Relaxed structures: R-3m Bi2Te3(0001) on P-3m1 TiS2(0001)

4 cells of Bi2Te3(0001) on 7 of TiS2(0001), with [11-20] along [5-4-10]; the film is strained by +2.8% and +2.8% in the plane and −3.6% along its normal. The learned potential PET-MAD placed the film on the substrate, for up to three pairs of terminations. DFT then relaxed up to 6 Å on each side of the interface, with the rest of the substrate held and the rest of the film rigid, and the same atoms of each slab alone.

The interface (24 Bi, 56 S, 36 Te and 28 Ti atoms), relaxed in r2SCAN+rVV10:
144
Lattice="-1.7061 8.8651 0 -6.8243 -5.9101 0 0 0 64" pbc="T T F"
S -6.826 -1.976 6.595
S -3.414 -1.976 6.595
S -5.12 0.979 6.595
S -1.708 0.979 6.595
S -6.826 3.934 6.595
S -3.414 3.934 6.595
S -1.708 6.889 6.595
Ti -5.123 -2.968 8.006
Ti -6.829 -0.013 8.006
Ti -3.417 -0.013 8.006
Ti -5.123 2.942 8.006
Ti -1.711 2.942 8.006
Ti -3.417 5.897 8.006
Ti -1.711 8.852 8.006
S -6.826 -3.945 9.41
S -5.12 -0.99 9.41
S -1.708 -0.99 9.41
S -6.826 1.965 9.41
S -3.414 1.965 9.41
S -5.12 4.92 9.41
S -1.708 4.92 9.41
S -6.824 -1.97 12.321
S -3.412 -1.97 12.321
S -5.118 0.985 12.321
S -1.706 0.985 12.321
S -6.824 3.94 12.321
S -3.412 3.94 12.321
S -1.706 6.895 12.321
Ti -5.118 -2.955 13.727
Ti -6.824 0 13.727
Ti -3.412 0 13.727
Ti 0 0 13.727
Ti -5.118 2.955 13.727
Ti -1.706 2.955 13.727
Ti -3.412 5.91 13.727
S -6.824 -3.94 15.134
S -5.118 -0.985 15.134
S -1.706 -0.985 15.134
S -6.824 1.97 15.134
S -3.412 1.97 15.134
S -5.118 4.925 15.134
S -1.706 4.925 15.134
S -6.824 -1.97 18.044
S -3.412 -1.97 18.044
S -5.118 0.985 18.044
S -1.706 0.985 18.044
S -6.824 3.94 18.044
S -3.412 3.94 18.044
S -1.706 6.895 18.044
Ti -5.118 -2.955 19.451
Ti -6.824 0 19.451
Ti -3.412 0 19.451
Ti 0 0 19.451
Ti -5.118 2.955 19.451
Ti -1.706 2.955 19.451
Ti -3.412 5.91 19.451
S -6.824 -3.94 20.858
S -5.118 -0.985 20.858
S -1.706 -0.985 20.858
S -6.824 1.97 20.858
S -3.412 1.97 20.858
S -5.118 4.925 20.858
S -1.706 4.925 20.858
S -6.821 -1.984 23.762
S -3.403 -1.973 23.772
S -5.106 0.992 23.755
S -1.699 0.987 23.774
S -6.823 3.945 23.771
S -3.407 3.941 23.774
S -1.714 6.899 23.762
Ti -6.817 -0.002 25.139
Ti -5.112 -2.954 25.172
Ti -3.405 0.003 25.17
Ti -8.528 2.955 25.18
Ti -5.117 2.958 25.165
Ti -1.701 2.954 25.183
Ti -3.406 5.908 25.171
S -5.111 -0.975 26.55
S -6.812 -3.941 26.597
S -1.7 -0.987 26.592
S -6.821 1.956 26.551
S -3.412 1.972 26.583
S -5.112 4.923 26.594
S -1.685 4.923 26.569
Te -5.414 -1.823 29.844
Te -1.979 1.151 29.812
Te -6.235 2.67 29.842
Te -2.865 5.601 29.833
Bi -4.544 0.664 31.462
Bi -1.151 3.623 31.472
Bi -5.399 5.104 31.51
Bi -1.987 8.061 31.471
Te -6.264 -4.253 33.477
Te -2.836 -1.286 33.472
Te -7.105 0.172 33.464
Te -3.701 3.125 33.473
Bi -5.4 -1.783 35.465
Bi -1.988 1.172 35.465
Bi -6.253 2.65 35.465
Bi -2.841 5.605 35.465
Te -4.547 0.679 37.119
Te -1.135 3.634 37.119
Te -5.4 5.112 37.119
Te -1.988 8.066 37.119
Te -6.249 -4.243 40.012
Te -2.836 -1.288 40.012
Te -7.102 0.189 40.012
Te -3.689 3.144 40.012
Bi -5.396 -1.78 41.665
Bi -1.984 1.175 41.665
Bi -6.249 2.652 41.665
Bi -2.837 5.607 41.665
Te -4.544 0.681 43.64
Te -1.131 3.636 43.64
Te -5.397 5.114 43.64
Te -1.985 8.069 43.64
Bi -6.253 -4.245 45.617
Bi -2.841 -1.29 45.617
Bi -7.106 0.187 45.617
Bi -3.694 3.142 45.617
Te -5.4 -1.784 47.271
Te -1.988 1.171 47.271
Te -6.253 2.649 47.271
Te -2.841 5.604 47.271
Te -4.543 0.682 50.164
Te -1.13 3.637 50.164
Te -5.396 5.114 50.164
Te -1.983 8.069 50.164
Bi -6.249 -4.243 51.817
Bi -2.837 -1.288 51.817
Bi -7.102 0.19 51.817
Bi -3.69 3.145 51.817
Te -5.392 -1.777 53.794
Te -1.98 1.178 53.794
Te -6.245 2.655 53.794
Te -2.833 5.61 53.794
Bi -4.539 0.684 55.811
Bi -1.127 3.639 55.811
Bi -5.392 5.116 55.811
Bi -1.98 8.071 55.811
Te -6.245 -4.242 57.457
Te -2.833 -1.287 57.457
Te -7.098 0.191 57.457
Te -3.686 3.146 57.457

The strained slab of R-3m Bi2Te3(0001) alone (24 Bi and 36 Te atoms), relaxed in r2SCAN+rVV10:
60
Lattice="-1.7061 8.8651 0 -6.8243 -5.9101 0 0 0 40.96" pbc="T T F"
Te -5.404 -1.8 6.666
Te -1.992 1.155 6.667
Te -6.257 2.632 6.667
Te -2.845 5.588 6.667
Bi -4.55 0.665 8.313
Bi -1.138 3.621 8.313
Bi -5.404 5.098 8.313
Bi -1.991 8.053 8.313
Te -6.258 -4.262 10.305
Te -2.845 -1.307 10.305
Te -7.111 0.171 10.305
Te -3.698 3.126 10.305
Bi -5.403 -1.792 12.303
Bi -1.991 1.163 12.303
Bi -6.256 2.641 12.303
Bi -2.844 5.596 12.303
Te -4.55 0.669 13.957
Te -1.138 3.624 13.957
Te -5.403 5.102 13.957
Te -1.991 8.057 13.957
Te -6.252 -4.253 16.85
Te -2.839 -1.298 16.85
Te -7.105 0.18 16.85
Te -3.693 3.135 16.85
Bi -5.399 -1.79 18.503
Bi -1.987 1.165 18.503
Bi -6.252 2.643 18.503
Bi -2.84 5.598 18.503
Te -4.547 0.672 20.478
Te -1.135 3.627 20.478
Te -5.4 5.104 20.478
Te -1.988 8.059 20.478
Bi -6.256 -4.255 22.455
Bi -2.844 -1.3 22.455
Bi -7.109 0.178 22.455
Bi -3.697 3.133 22.455
Te -5.403 -1.793 24.109
Te -1.991 1.162 24.109
Te -6.256 2.64 24.109
Te -2.844 5.595 24.109
Te -4.545 0.672 27.002
Te -1.133 3.627 27.002
Te -5.399 5.105 27.002
Te -1.986 8.06 27.002
Bi -6.252 -4.252 28.655
Bi -2.84 -1.297 28.655
Bi -7.105 0.18 28.655
Bi -3.693 3.135 28.655
Te -5.395 -1.787 30.631
Te -1.983 1.168 30.631
Te -6.248 2.646 30.631
Te -2.836 5.601 30.631
Bi -4.542 0.674 32.649
Bi -1.13 3.629 32.649
Bi -5.395 5.107 32.649
Bi -1.983 8.062 32.649
Te -6.248 -4.251 34.294
Te -2.836 -1.296 34.294
Te -7.101 0.182 34.294
Te -3.688 3.136 34.294
